Relaxed crystal structures

Fe3Ni13 (P-6m2), relaxed in r2SCAN:
{"group": "P-6m2", "cell": {"a": 4.958, "c": 8.091}, "sites": [["Fe", "1a", 0, 0, 0], ["Fe", "2h", "1/3", "2/3", 0.2494], ["Ni", "1f", "2/3", "1/3", 0.5], ["Ni", "3j", 0.5026, 0.4974, 0], ["Ni", "3k", 0.1638, 0.8362, 0.5], ["Ni", "6n", 0.8336, 0.1664, 0.2501]]}

Fe3Ni13 (P4/mmm), relaxed in r2SCAN:
{"group": "P4/mmm", "cell": {"a": 3.508, "c": 13.994}, "sites": [["Ni", "1a", 0, 0, 0], ["Ni", "1c", 0.5, 0.5, 0], ["Fe", "2g", 0, 0, 0.2475], ["Fe", "1b", 0, 0, 0.5], ["Ni", "2h", 0.5, 0.5, 0.2491], ["Ni", "1d", 0.5, 0.5, 0.5], ["Ni", "4i", 0, 0.5, 0.1241], ["Ni", "4i", 0, 0.5, 0.3744]]}

Fe4Ni5Zn (Pmmm), relaxed in r2SCAN:
{"group": "Pmmm", "cell": {"a": 2.535, "b": 3.495, "c": 12.736}, "sites": [["Fe", "2q", 0, 0, 0.0967], ["Fe", "2q", 0, 0, 0.2957], ["Ni", "1f", 0.5, 0.5, 0], ["Ni", "2t", 0.5, 0.5, 0.1976], ["Ni", "2t", 0.5, 0.5, 0.3973], ["Zn", "1c", 0, 0, 0.5]]}

TiFe4Ni15 (P4/mmm), relaxed in r2SCAN:
{"group": "P4/mmm", "cell": {"a": 3.527, "c": 17.643}, "sites": [["Ti", "1a", 0, 0, 0], ["Fe", "2g", 0, 0, 0.2029], ["Fe", "2g", 0, 0, 0.4008], ["Ni", "1c", 0.5, 0.5, 0], ["Ni", "2e", 0, 0.5, 0.5], ["Ni", "2h", 0.5, 0.5, 0.2018], ["Ni", "2h", 0.5, 0.5, 0.4007], ["Ni", "4i", 0, 0.5, 0.1032], ["Ni", "4i", 0, 0.5, 0.3015]]}

Fe4Ni5 (P4/mmm), relaxed in r2SCAN:
{"group": "P4/mmm", "cell": {"a": 7.546, "c": 3.519}, "sites": [["Ni", "1a", 0, 0, 0], ["Fe", "4l", 0.3282, 0, 0], ["Fe", "4j", 0.3327, 0.3327, 0], ["Ni", "4k", 0.1639, 0.1639, 0.5], ["Ni", "4o", 0.1653, 0.5, 0.5], ["Ni", "1d", 0.5, 0.5, 0.5]]}

Fe4Ni5Zn (P4/mmm), relaxed in r2SCAN:
{"group": "P4/mmm", "cell": {"a": 2.539, "c": 17.467}, "sites": [["Zn", "1a", 0, 0, 0], ["Fe", "2g", 0, 0, 0.2], ["Fe", "2g", 0, 0, 0.3999], ["Ni", "2h", 0.5, 0.5, 0.101], ["Ni", "2h", 0.5, 0.5, 0.2998], ["Ni", "1d", 0.5, 0.5, 0.5]]}
